Relaxed structures: P42/mnm ZnF2(100) on I41/amd ZrSiO4(110)

2 cells of ZnF2(100) on 1 of ZrSiO4(110), with [011] along [1-1-1]; the film is strained by −0.3% and −4.4% in the plane and +3.3% along its normal. The learned potential PET-MAD placed the film on the substrate, for up to three pairs of terminations. DFT then relaxed up to 6 Å on each side of the interface, with the rest of the substrate held and the rest of the film rigid, and the same atoms of each slab alone.

The interface (32 F, 32 O, 8 Si, 16 Zn and 8 Zr atoms), relaxed in r2SCAN+rVV10:
96
Lattice="5.5484 0 0 -2.3155 5.0422 0 0 0 51.2" pbc="T T F"
O -0.949 3.938 6.739
O 4.196 1.093 6.753
Si -1.157 2.52 7.541
Zr 0.456 5.04 7.784
O 3.038 2.237 8.484
O 0.185 2.816 8.498
O 1.321 0.418 9.184
O 1.903 4.628 9.193
Si 5.547 0.001 10.041
Zr 1.616 2.522 10.013
O -0.136 1.362 10.901
O 3.372 3.679 10.896
O 2.636 1.364 11.493
O 0.598 3.677 11.495
Si 2.774 0 12.361
Zr -1.158 2.521 12.361
O 4.078 0.438 13.223
O -0.846 4.604 13.223
O 0.312 2.083 13.835
O 2.921 2.959 13.835
Zr 0 0 14.697
Si 1.616 2.521 14.697
O 1.762 1.153 15.558
O 1.471 3.889 15.558
O 4.537 1.153 16.171
O -1.304 3.889 16.171
Zr 2.774 0 17.032
Si -1.158 2.521 17.032
O 3.086 2.083 17.893
O 0.147 2.959 17.893
O 1.304 0.438 18.506
O 1.929 4.604 18.506
Si 0 0 19.367
Zr 1.616 2.521 19.367
O -0.149 1.37 20.224
O 3.378 3.678 20.235
O 2.619 1.372 20.847
O 0.597 3.68 20.829
Si 2.772 0 21.694
Zr -1.152 2.519 21.711
O 4.09 0.432 22.539
O -0.833 4.593 22.575
O 0.347 2.079 23.151
O 2.942 2.937 23.208
Zr 5.535 0 23.993
Si 1.622 2.511 24.084
O 1.697 1.141 24.949
O 1.503 3.906 24.903
F 4.529 1.269 25.303
F -1.43 3.892 25.534
Zn 0.347 4.931 26.114
Zn 4.24 2.389 26.854
F 0.192 3.367 27.503
F 3.736 0.674 27.643
F 1.023 0.745 27.805
F 2.847 3.217 27.932
Zn 1.301 2.379 28.896
Zn 2.853 4.959 28.93
F -0.344 1.7 29.852
F 1.345 4.12 29.942
F 2.474 1.628 30.333
F -1.471 4.187 30.348
Zn 4.045 2.413 31.324
Zn 0.113 4.934 31.324
F 4.007 0.662 32.302
F 0.075 3.183 32.302
F 1.233 0.662 32.764
F 2.85 3.183 32.764
Zn 1.271 2.412 33.742
Zn 2.887 4.933 33.742
F -0.307 1.64 34.72
F 1.309 4.161 34.72
F 2.466 1.642 35.181
F -1.466 4.163 35.181
Zn 4.045 2.413 36.16
Zn 0.113 4.934 36.16
F 4.007 0.662 37.139
F 0.075 3.183 37.139
F 1.233 0.662 37.6
F 2.85 3.183 37.6
Zn 1.271 2.412 38.578
Zn 2.887 4.933 38.578
F -0.347 1.671 39.51
F 1.27 4.192 39.51
F 2.422 1.676 40.077
F -1.51 4.197 40.077
Zn 4.054 2.409 40.999
Zn 0.122 4.93 40.999
F 4.099 0.6 41.886
F 0.167 3.121 41.886
F 1.368 0.573 42.56
F 2.985 3.094 42.56
Zn 1.253 2.426 43.429
Zn 2.87 4.947 43.429
F -0.07 1.496 44.449
F 1.547 4.017 44.449

The strained slab of P42/mnm ZnF2(100) alone (32 F and 16 Zn atoms), relaxed in r2SCAN+rVV10:
48
Lattice="5.5484 0 0 -2.3155 5.0422 0 0 0 32" pbc="T T F"
F 2.715 1.487 6.502
F -1.217 4.008 6.503
Zn 4.037 2.418 7.523
Zn 0.106 4.939 7.523
F 4.153 0.564 8.392
F 0.22 3.086 8.393
F 1.336 0.592 9.065
F 2.952 3.112 9.066
Zn 1.289 2.401 9.953
Zn 2.906 4.922 9.953
F -0.342 1.668 10.874
F 1.275 4.189 10.877
F 2.437 1.662 11.442
F -1.496 4.184 11.443
Zn 4.055 2.404 12.373
Zn 0.123 4.925 12.373
F 4.017 0.653 13.351
F 0.085 3.174 13.351
F 1.243 0.653 13.813
F 2.86 3.174 13.813
Zn 1.281 2.403 14.791
Zn 2.897 4.924 14.791
F -0.297 1.631 15.769
F 1.319 4.152 15.769
F 2.476 1.632 16.23
F -1.456 4.154 16.23
Zn 4.055 2.404 17.209
Zn 0.123 4.925 17.209
F 4.017 0.653 18.188
F 0.085 3.174 18.188
F 1.243 0.653 18.649
F 2.86 3.174 18.649
Zn 1.281 2.403 19.627
Zn 2.897 4.924 19.627
F -0.337 1.662 20.559
F 1.279 4.183 20.559
F 2.432 1.667 21.126
F -1.5 4.188 21.126
Zn 4.064 2.4 22.048
Zn 0.132 4.921 22.048
F 4.109 0.591 22.935
F 0.177 3.112 22.935
F 1.378 0.563 23.609
F 2.994 3.084 23.609
Zn 1.263 2.417 24.478
Zn 2.879 4.938 24.478
F -0.06 1.487 25.498
F 1.557 4.008 25.498
